Relaxed crystal structures

CoV2S4 (Fd-3m), relaxed in r2SCAN:
{"group": "Fd-3m", "origin": 2, "cell": {"a": 9.937}, "sites": [["V", "16c", 0, 0, 0], ["Co", "8b", 0.375, 0.375, 0.375], ["S", "32e", 0.244, 0.244, 0.244]]}
